Relaxed structures: R-3m Sb2Te3(0001) on Fm-3m LaP(100)

6 cells of Sb2Te3(0001) on 5 of LaP(100), with [1-210] along [011]; the film is strained by −0.1% and −3.9% in the plane and +2.2% along its normal. The learned potential PET-MAD placed the film on the substrate, for up to three pairs of terminations. DFT then relaxed up to 6 Å on each side of the interface, with the rest of the substrate held and the rest of the film rigid, and the same atoms of each slab alone.

The interface (40 La, 40 P, 36 Sb and 54 Te atoms), relaxed in r2SCAN+rVV10:
170
Lattice="4.2778 0 0 0 21.389 0 0 0 67.2" pbc="T T F"
P 4.277 0.009 7.147
P 4.277 4.287 7.147
P 4.277 8.565 7.147
P 4.277 12.843 7.147
P 4.277 17.12 7.147
La 2.141 2.151 7.198
La 2.141 6.429 7.198
La 2.141 10.707 7.198
La 2.141 14.984 7.198
La 2.141 19.262 7.198
La 0.003 0.008 10.141
P 2.133 2.144 10.109
La 0.003 4.286 10.141
P 2.133 6.421 10.109
La 0.003 8.564 10.141
P 2.133 10.699 10.109
La 0.003 12.842 10.141
P 2.133 14.977 10.109
La 0.003 17.119 10.141
P 2.133 19.255 10.109
P 0 0 13.121
La 2.139 2.139 13.121
P 0 4.278 13.121
La 2.139 6.417 13.121
P 0 8.556 13.121
La 2.139 10.694 13.121
P 0 12.833 13.121
La 2.139 14.972 13.121
P 0 17.111 13.121
La 2.139 19.25 13.121
La 0 0 16.146
P 2.139 2.139 16.146
La 0 4.278 16.146
P 2.139 6.417 16.146
La 0 8.556 16.146
P 2.139 10.694 16.146
La 0 12.833 16.146
P 2.139 14.972 16.146
La 0 17.111 16.146
P 2.139 19.25 16.146
P 0 0 19.171
La 2.139 2.139 19.171
P 0 4.278 19.171
La 2.139 6.417 19.171
P 0 8.556 19.171
La 2.139 10.694 19.171
P 0 12.833 19.171
La 2.139 14.972 19.171
P 0 17.111 19.171
La 2.139 19.25 19.171
La 0 0 22.196
P 2.139 2.139 22.196
La 0 4.278 22.196
P 2.139 6.417 22.196
La 0 8.556 22.196
P 2.139 10.694 22.196
La 0 12.833 22.196
P 2.139 14.972 22.196
La 0 17.111 22.196
P 2.139 19.25 22.196
La 2.139 2.138 25.213
P 0 4.278 25.212
La 2.137 6.422 25.218
P 4.276 8.556 25.239
La 2.139 10.694 25.227
La 2.138 14.963 25.221
P 4.275 17.106 25.233
La 2.135 19.245 25.215
P 4.276 21.385 25.217
P 0 12.831 25.253
La 0.014 -0.001 28.19
P 2.135 2.139 28.16
La 4.26 4.271 28.183
P 2.111 6.403 28.163
La 0.006 8.548 28.235
P 2.18 10.684 28.169
P 2.088 14.978 28.166
La 4.258 17.116 28.211
P 2.158 19.258 28.161
La 0 12.828 28.258
Te 3.144 7.508 31.346
Te 0.966 11.079 31.294
Te 3.185 14.602 31.274
Te 3.114 0.305 31.375
Te 1.037 3.901 31.384
Te 1.004 18.13 31.363
Sb 0.927 1.5 33.122
Sb 3.235 5.109 33.118
Sb 0.909 8.689 33.128
Sb 3.209 12.227 33.1
Sb 0.954 15.721 33.108
Sb 3.201 19.295 33.12
Te 3.142 2.666 35.074
Te 1.008 6.247 35.096
Te 3.183 16.885 35.131
Te 0.993 20.466 35.098
Te 3.156 9.793 35.155
Te 0.973 13.329 35.176
Sb 3.148 0.217 37.147
Sb 1.009 3.782 37.147
Sb 3.148 7.346 37.147
Sb 1.009 10.911 37.147
Sb 3.148 14.476 37.147
Sb 1.009 18.041 37.147
Te 1.005 1.386 38.884
Te 3.144 4.951 38.884
Te 1.005 8.516 38.884
Te 3.144 12.081 38.884
Te 1.005 15.646 38.884
Te 3.144 19.21 38.884
Te 3.144 2.652 41.987
Te 1.005 6.216 41.987
Te 3.144 9.781 41.987
Te 1.005 13.346 41.987
Te 3.144 16.911 41.987
Te 1.005 20.476 41.987
Sb 3.146 0.251 43.721
Sb 1.007 3.816 43.721
Sb 3.146 7.381 43.721
Sb 1.007 10.945 43.721
Sb 3.146 14.51 43.721
Sb 1.007 18.075 43.721
Te 1.006 1.423 45.736
Te 3.144 4.988 45.736
Te 1.006 8.553 45.736
Te 3.144 12.118 45.736
Te 1.006 15.682 45.736
Te 3.144 19.247 45.736
Sb 3.148 2.593 47.752
Sb 1.009 6.158 47.752
Sb 3.148 9.723 47.752
Sb 1.009 13.288 47.752
Sb 3.148 16.853 47.752
Sb 1.009 20.418 47.752
Te 3.144 0.198 49.489
Te 1.005 3.763 49.489
Te 3.144 7.328 49.489
Te 1.005 10.893 49.489
Te 3.144 14.457 49.489
Te 1.005 18.022 49.489
Te 1.005 1.463 52.593
Te 3.144 5.028 52.593
Te 1.005 8.593 52.593
Te 3.144 12.158 52.593
Te 1.005 15.723 52.593
Te 3.144 19.288 52.593
Sb 3.146 2.627 54.326
Sb 1.007 6.192 54.326
Sb 3.146 9.757 54.326
Sb 1.007 13.322 54.326
Sb 3.146 16.887 54.326
Sb 1.007 20.452 54.326
Te 3.146 0.211 56.331
Te 1.007 3.776 56.331
Te 3.146 7.34 56.331
Te 1.007 10.905 56.331
Te 3.146 14.47 56.331
Te 1.007 18.035 56.331
Sb 1.012 1.358 58.346
Sb 3.151 4.923 58.346
Sb 1.012 8.488 58.346
Sb 3.151 12.053 58.346
Sb 1.012 15.618 58.346
Sb 3.151 19.183 58.346
Te 3.148 2.514 60.076
Te 1.009 6.078 60.076
Te 3.148 9.643 60.076
Te 1.009 13.208 60.076
Te 3.148 16.773 60.076
Te 1.009 20.338 60.076

The strained slab of R-3m Sb2Te3(0001) alone (36 Sb and 54 Te atoms), relaxed in r2SCAN+rVV10:
90
Lattice="4.2778 0 0 0 21.389 0 0 0 43.2" pbc="T T F"
Te 3.137 0.345 7.26
Te 1 3.91 7.264
Te 3.137 7.472 7.262
Te 1.001 11.038 7.265
Te 3.138 14.604 7.263
Te 0.998 18.173 7.265
Sb 1 1.502 8.989
Sb 3.141 5.069 8.991
Sb 1.001 8.632 8.991
Sb 3.141 12.198 8.99
Sb 1.001 15.764 8.99
Sb 3.139 19.332 8.992
Te 3.137 2.65 11.003
Te 0.998 6.214 11.002
Te 3.139 9.781 11.002
Te 0.998 13.345 11.002
Te 3.136 16.91 11.003
Te 0.997 20.476 11.002
Sb 3.138 0.222 13.011
Sb 0.999 3.787 13.011
Sb 3.138 7.352 13.011
Sb 0.999 10.916 13.011
Sb 3.138 14.481 13.011
Sb 0.999 18.046 13.011
Te 0.996 1.391 14.748
Te 3.134 4.956 14.748
Te 0.996 8.521 14.748
Te 3.134 12.086 14.748
Te 0.996 15.651 14.748
Te 3.134 19.216 14.748
Te 3.135 2.657 17.851
Te 0.996 6.221 17.851
Te 3.135 9.786 17.851
Te 0.996 13.351 17.851
Te 3.135 16.916 17.851
Te 0.996 20.481 17.851
Sb 3.137 0.256 19.585
Sb 0.998 3.821 19.585
Sb 3.137 7.386 19.585
Sb 0.998 10.95 19.585
Sb 3.137 14.515 19.585
Sb 0.998 18.08 19.585
Te 0.996 1.428 21.6
Te 3.135 4.993 21.6
Te 0.996 8.558 21.6
Te 3.135 12.123 21.6
Te 0.996 15.688 21.6
Te 3.135 19.253 21.6
Sb 3.138 2.598 23.616
Sb 0.999 6.163 23.616
Sb 3.138 9.728 23.616
Sb 0.999 13.293 23.616
Sb 3.138 16.858 23.616
Sb 0.999 20.423 23.616
Te 3.134 0.203 25.353
Te 0.996 3.768 25.353
Te 3.134 7.333 25.353
Te 0.996 10.898 25.353
Te 3.134 14.463 25.353
Te 0.996 18.027 25.353
Te 0.996 1.468 28.457
Te 3.135 5.033 28.457
Te 0.996 8.598 28.457
Te 3.135 12.163 28.457
Te 0.996 15.728 28.457
Te 3.135 19.293 28.457
Sb 3.137 2.632 30.19
Sb 0.998 6.197 30.19
Sb 3.137 9.762 30.19
Sb 0.998 13.327 30.19
Sb 3.137 16.892 30.19
Sb 0.998 20.457 30.19
Te 3.136 0.216 32.195
Te 0.997 3.781 32.195
Te 3.136 7.346 32.195
Te 0.997 10.91 32.195
Te 3.136 14.475 32.195
Te 0.997 18.04 32.195
Sb 1.003 1.363 34.21
Sb 3.142 4.928 34.21
Sb 1.003 8.493 34.21
Sb 3.142 12.058 34.21
Sb 1.003 15.623 34.21
Sb 3.142 19.188 34.21
Te 3.139 2.519 35.94
Te 1 6.083 35.94
Te 3.139 9.648 35.94
Te 1 13.213 35.94
Te 3.139 16.778 35.94
Te 1 20.343 35.94
